Relaxed structures: IrCuO4

In IrCuO4, every Ir atom was replaced by Co or Mo. Each began in the structure of IrCuO4, and the atoms and the lattice relaxed within its symmetry.

IrCuO4 (Cmmm), spin-polarized, relaxed in LDA (VASP) (doubtful):
{"group": "Cmmm", "cell": {"a": 6.182, "b": 6.29, "c": 3.087}, "sites": [["Cu", "2a", 0, 0, 0], ["Ir", "2c", 0, 0.5, 0.5], ["O", "4h", 0.2001, 0, 0.5], ["O", "4i", 0, 0.3064, 0]]}

IrCuO4 (Cmmm), spin-polarized, relaxed in HSE06 (our DFT code):
{"group": "Cmmm", "cell": {"a": 6.296, "b": 6.314, "c": 3.102}, "sites": [["Cu", "2a", 0, 0, 0], ["Ir", "2c", 0, 0.5, 0.5], ["O", "4g", 0.193, 0.5, 0], ["O", "4j", 0, 0.2108, 0.5]]}

CoCuO4 (Cmmm), spin-polarized, relaxed in r2SCAN (our DFT code):
{"group": "Cmmm", "cell": {"a": 6.084, "b": 6.27, "c": 2.883}, "sites": [["Co", "2c", 0, 0.5, 0.5], ["Cu", "2a", 0, 0, 0], ["O", "4h", 0.2041, 0, 0.5], ["O", "4i", 0, 0.3147, 0]]}

CoCuO4 (Cmmm), spin-polarized, relaxed in HSE06 (our DFT code):
{"group": "Cmmm", "cell": {"a": 6.098, "b": 6.264, "c": 2.881}, "sites": [["Co", "2c", 0, 0.5, 0.5], ["Cu", "2a", 0, 0, 0], ["O", "4h", 0.2081, 0, 0.5], ["O", "4i", 0, 0.3149, 0]]}

MoCuO4 (Cmmm), spin-polarized, unstable to distortion according to a learned potential, relaxed in PBEsol (our DFT code) (doubtful):
{"group": "Cmmm", "cell": {"a": 6.295, "b": 7.25, "c": 2.906}, "sites": [["Cu", "2a", 0, 0, 0], ["Mo", "2c", 0, 0.5, 0.5], ["O", "4h", 0.1986, 0, 0.5], ["O", "4i", 0, 0.3248, 0]]}

MoCuO4 (Cmmm), spin-polarized, unstable to distortion according to a learned potential, relaxed in LDA (VASP) (doubtful):
{"group": "Cmmm", "cell": {"a": 6.261, "b": 6.898, "c": 2.899}, "sites": [["Cu", "2a", 0, 0, 0], ["Mo", "2c", 0, 0.5, 0.5], ["O", "4h", 0.1996, 0, 0.5], ["O", "4i", 0, 0.3153, 0]]}

MoCuO4 (Cmmm), spin-polarized, unstable to distortion according to a learned potential, relaxed in HSE06 (our DFT code):
{"group": "Cmmm", "cell": {"a": 6.317, "b": 7.705, "c": 2.906}, "sites": [["Cu", "2a", 0, 0, 0], ["Mo", "2c", 0, 0.5, 0.5], ["O", "4h", 0.2036, 0, 0.5], ["O", "4i", 0, 0.3383, 0]]}

CoCuO4 (Cmmm), held on the lattice of IrCuO4, spin-polarized, relaxed in r2SCAN (our DFT code):
{"group": "Cmmm", "cell": {"a": 6.248, "b": 6.338, "c": 3.101}, "sites": [["Co", "2c", 0, 0.5, 0.5], ["Cu", "2a", 0, 0, 0], ["O", "4h", 0.2082, 0, 0.5], ["O", "4i", 0, 0.3176, 0]]}

CoCuO4 (Cmmm), held on the lattice of IrCuO4, spin-polarized, relaxed in PBEsol (our DFT code) (doubtful):
{"group": "Cmmm", "cell": {"a": 6.22, "b": 6.388, "c": 3.094}, "sites": [["Co", "2c", 0, 0.5, 0.5], ["Cu", "2a", 0, 0, 0], ["O", "4h", 0.2036, 0, 0.5], ["O", "4i", 0, 0.3212, 0]]}

CoCuO4 (Cmmm), held on the lattice of IrCuO4, spin-polarized, relaxed in HSE06 (our DFT code):
{"group": "Cmmm", "cell": {"a": 6.296, "b": 6.313, "c": 3.102}, "sites": [["Co", "2c", 0, 0.5, 0.5], ["Cu", "2a", 0, 0, 0], ["O", "4g", 0.1832, 0.5, 0], ["O", "4j", 0, 0.2121, 0.5]]}
